Relaxed surfaces of Mn2TiSi (I4/mmm)

Miller indices refer to the conventional cell with roughly a = 4.0 Å, c = 23.4 Å. A slab's termination, or an adsorbate's site, needn't be the most stable one. Unless it was free, the lattice is the bulk crystal's, which may come from another functional.

A (001) slab (8 Mn, 4 Si and 4 Ti atoms, net moment 12.4 μB), relaxed in r2SCAN with the first 8 atoms held:
16
Lattice="4.0407 0 0 0 4.0407 0 0 0 24.8918" pbc="T T F"
Mn 2.02 0 10.329
Mn 0 2.02 10.329
Si 0 0 11.759
Ti 2.02 2.02 11.762
Mn 2.02 0 13.226
Mn 0 2.02 13.226
Ti 0 0 14.69
Si 2.02 2.02 14.693
Mn 2.02 0 7.161
Mn 0 2.02 7.161
Ti 0 0 8.836
Si 2.02 2.02 8.868
Mn 2.02 0 16.136
Mn 0 2.02 16.136
Si 0 0 17.384
Ti 2.02 2.02 17.54

A (001) slab (8 Mn, 4 Si and 4 Ti atoms, net moment 12.8 μB), relaxed in r2SCAN with the first 8 atoms held:
16
Lattice="4.0407 0 0 0 4.0407 0 0 0 24.988" pbc="T T F"
Mn 2.02 0 10.247
Mn 0 2.02 10.247
Si 0 0 11.611
Ti 2.02 2.02 11.666
Mn 2.02 0 13.226
Mn 0 2.02 13.226
Si 0 0 14.841
Ti 2.02 2.02 14.787
Mn 2.02 0 7.087
Mn 0 2.02 7.087
Ti 0 0 8.769
Si 2.02 2.02 8.804
Mn 2.02 0 16.221
Mn 0 2.02 16.221
Si 2.02 2.02 17.494
Ti 0 0 17.642

A (110) slab (32 Mn, 16 Si and 16 Ti atoms, net moment 50.9 μB), relaxed in r2SCAN with the first 32 atoms held:
64
Lattice="5.7145 0 0 -2.8572 11.7523 0 0 0 24.7003" pbc="T T F"
Si 0 1.615 10.207
Ti 2.857 1.561 10.207
Ti 0 4.412 10.207
Si 2.857 4.409 10.207
Si 0 7.343 10.207
Ti 2.857 7.34 10.207
Si 2.857 10.137 10.207
Ti 0 10.192 10.207
Mn 1.429 0 11.636
Mn 4.286 0 11.636
Mn 1.429 2.979 11.636
Mn 4.286 2.979 11.636
Mn -1.429 5.876 11.636
Mn 1.429 5.876 11.636
Mn -1.429 8.773 11.636
Mn 1.429 8.773 11.636
Ti 0 1.561 13.064
Si 2.857 1.615 13.064
Si 0 4.409 13.064
Ti 2.857 4.412 13.064
Ti 0 7.34 13.064
Si 2.857 7.343 13.064
Si 0 10.137 13.064
Ti 2.857 10.192 13.064
Mn 1.429 0 14.493
Mn 4.286 0 14.493
Mn 1.429 2.979 14.493
Mn 4.286 2.979 14.493
Mn -1.429 5.876 14.493
Mn 1.429 5.876 14.493
Mn -1.429 8.773 14.493
Mn 1.429 8.773 14.493
Ti 0 1.753 7.285
Ti 2.857 9.999 7.285
Ti 2.857 4.44 7.37
Ti 0 7.313 7.37
Si 2.857 1.584 7.453
Si 0 4.471 7.51
Si 2.857 7.282 7.51
Si 0 10.168 7.453
Mn 1.364 0 8.714
Mn 4.35 0 8.714
Mn 1.429 2.981 8.746
Mn 4.285 2.981 8.746
Mn -1.428 8.771 8.746
Mn 1.428 8.771 8.746
Mn -1.429 5.876 8.77
Mn 1.429 5.876 8.77
Si 0 1.612 15.917
Ti 2.857 1.566 15.94
Si 2.857 4.419 15.933
Si 0 7.334 15.933
Si 2.857 10.14 15.917
Ti 0 10.186 15.94
Ti 0 4.421 15.962
Ti 2.857 7.331 15.962
Mn 1.398 0 17.45
Mn 4.316 0 17.45
Mn 1.428 2.971 17.633
Mn 4.287 2.971 17.633
Mn -1.429 5.876 17.625
Mn 1.429 5.876 17.625
Mn -1.43 8.782 17.633
Mn 1.43 8.782 17.633

A (118) slab (48 Mn, 24 Si and 24 Ti atoms, net moment 73.6 μB), relaxed in r2SCAN:
96
Lattice="5.7145 0 0 2.8572 16.3932 0 0 0 25.1456" pbc="T T F"
Mn 1.414 1.24 7.235
Mn 4.301 1.24 7.235
Ti 2.857 7.317 7.328
Si 5.714 7.358 7.311
Ti 2.857 3.361 7.368
Mn 1.347 5.354 7.441
Mn 4.367 5.354 7.441
Ti 5.714 11.509 7.436
Ti 5.714 15.508 7.386
Si 5.714 3.307 7.463
Mn 4.334 9.388 7.535
Mn 7.095 9.388 7.535
Si 2.857 11.432 7.544
Mn 4.219 13.504 7.456
Mn 7.21 13.504 7.456
Si 2.857 15.564 7.492
Ti 5.714 1.279 9.43
Mn 1.456 3.32 9.404
Mn 4.259 3.32 9.404
Si 2.857 5.313 9.435
Mn 4.318 15.633 9.428
Mn 7.111 15.633 9.428
Si 2.857 1.282 9.453
Ti 5.714 5.328 9.512
Mn 1.439 7.429 9.534
Mn 4.275 7.429 9.534
Mn 4.314 11.56 9.531
Mn 7.115 11.56 9.531
Ti 2.857 13.598 9.536
Si 5.714 13.6 9.516
Ti 2.857 9.528 9.614
Si 5.714 9.554 9.678
Si 5.714 3.276 11.408
Mn 1.427 1.316 11.459
Mn 4.287 1.316 11.459
Ti 2.857 3.318 11.462
Mn 4.291 13.637 11.543
Mn 7.138 13.637 11.543
Si 2.857 15.691 11.481
Ti 5.714 15.686 11.485
Mn 1.429 5.433 11.585
Mn 4.285 5.433 11.585
Mn 4.284 9.574 11.633
Mn 7.145 9.574 11.633
Si 2.857 11.593 11.579
Ti 5.714 11.596 11.587
Si 2.857 7.59 11.705
Ti 5.714 7.555 11.667
Si 2.857 1.292 13.441
Ti 5.714 1.328 13.479
Mn 4.288 15.702 13.513
Mn 7.141 15.702 13.513
Mn 1.429 3.449 13.561
Mn 4.285 3.449 13.561
Mn 4.281 11.639 13.602
Mn 7.148 11.639 13.602
Ti 2.857 13.68 13.558
Si 5.714 13.683 13.567
Ti 2.857 5.565 13.684
Si 5.714 5.607 13.737
Mn 1.427 7.567 13.686
Mn 4.287 7.567 13.686
Ti 2.857 9.589 13.66
Si 5.714 9.585 13.665
Si 2.857 15.722 15.468
Ti 5.714 15.748 15.532
Mn 1.439 1.453 15.612
Mn 4.275 1.453 15.612
Ti 5.714 3.554 15.633
Si 2.857 11.676 15.629
Ti 5.714 11.678 15.61
Mn 4.257 13.715 15.614
Mn 7.172 13.715 15.614
Si 2.857 3.569 15.711
Mn 1.456 5.562 15.741
Mn 4.259 5.562 15.741
Si 2.857 7.6 15.693
Ti 5.714 7.604 15.716
Mn 4.254 9.643 15.717
Mn 7.175 9.643 15.717
Si 5.714 13.844 17.601
Mn 4.237 15.888 17.611
Mn 7.192 15.888 17.611
Mn 1.347 3.529 17.705
Mn 4.367 3.529 17.705
Si 5.714 5.575 17.682
Si 5.714 9.712 17.653
Mn 4.353 11.771 17.69
Mn 7.076 11.771 17.69
Ti 2.857 13.766 17.709
Si 5.714 1.525 17.835
Ti 2.857 1.566 17.817
Ti 2.857 5.521 17.778
Ti 2.857 9.768 17.76
Mn 1.414 7.643 17.911
Mn 4.301 7.643 17.911

A (100) slab (48 Mn, 24 Si and 24 Ti atoms, net moment 77.4 μB), relaxed in r2SCAN:
96
Lattice="4.0407 0 0 0 23.5046 0 0 0 24.8018" pbc="T T F"
Mn 2.02 11.752 7.121
Mn 2.02 5.849 7.191
Mn 2.02 8.849 7.242
Mn 2.02 14.655 7.242
Mn 2.02 17.656 7.191
Ti 0 1.556 7.284
Mn 2.02 3.055 7.251
Ti 0 7.333 7.344
Ti 0 16.172 7.344
Mn 2.02 20.45 7.251
Ti 0 21.949 7.284
Si 0 4.439 7.409
Si 0 19.066 7.409
Mn 2.02 0 7.455
Si 0 10.253 7.475
Si 0 13.251 7.475
Mn 0 0 9.338
Mn 0 2.952 9.323
Mn 0 5.92 9.347
Mn 0 8.757 9.333
Mn 0 14.747 9.333
Mn 0 17.585 9.347
Mn 0 20.553 9.323
Si 2.02 1.634 9.375
Ti 2.02 4.434 9.365
Si 2.02 7.328 9.37
Ti 2.02 10.213 9.402
Ti 2.02 13.292 9.402
Si 2.02 16.177 9.37
Ti 2.02 19.07 9.365
Si 2.02 21.871 9.375
Mn 0 11.752 9.519
Mn 2.02 0 11.385
Ti 0 1.572 11.379
Mn 2.02 2.989 11.374
Si 0 4.403 11.364
Mn 2.02 5.88 11.405
Ti 0 7.346 11.388
Mn 2.02 8.755 11.39
Si 0 10.111 11.415
Mn 2.02 11.752 11.408
Si 0 13.394 11.415
Mn 2.02 14.75 11.39
Ti 0 16.159 11.388
Mn 2.02 17.625 11.405
Si 0 19.102 11.364
Mn 2.02 20.516 11.374
Ti 0 21.933 11.379
Mn 0 0 13.394
Si 2.02 1.641 13.387
Mn 0 2.997 13.411
Ti 2.02 4.406 13.414
Mn 0 5.872 13.397
Si 2.02 7.35 13.437
Mn 0 8.764 13.428
Ti 2.02 10.181 13.423
Mn 0 11.752 13.417
Ti 2.02 13.324 13.423
Mn 0 14.741 13.428
Si 2.02 16.155 13.437
Mn 0 17.632 13.397
Ti 2.02 19.098 13.414
Mn 0 20.507 13.411
Si 2.02 21.863 13.387
Mn 2.02 0 15.283
Ti 0 1.539 15.4
Si 0 4.424 15.432
Ti 0 7.318 15.436
Si 0 10.119 15.427
Si 0 13.386 15.427
Ti 0 16.187 15.436
Si 0 19.08 15.432
Ti 0 21.965 15.4
Mn 2.02 2.995 15.469
Mn 2.02 5.833 15.455
Mn 2.02 8.8 15.479
Mn 2.02 11.752 15.464
Mn 2.02 14.704 15.479
Mn 2.02 17.672 15.455
Mn 2.02 20.509 15.469
Si 2.02 1.499 17.327
Mn 0 11.752 17.346
Si 2.02 22.006 17.327
Si 2.02 7.314 17.392
Si 2.02 16.191 17.392
Ti 2.02 4.419 17.458
Ti 2.02 10.196 17.518
Ti 2.02 13.308 17.518
Ti 2.02 19.085 17.458
Mn 0 2.903 17.56
Mn 0 5.904 17.611
Mn 0 8.697 17.551
Mn 0 14.807 17.551
Mn 0 17.601 17.611
Mn 0 20.601 17.56
Mn 0 0 17.68
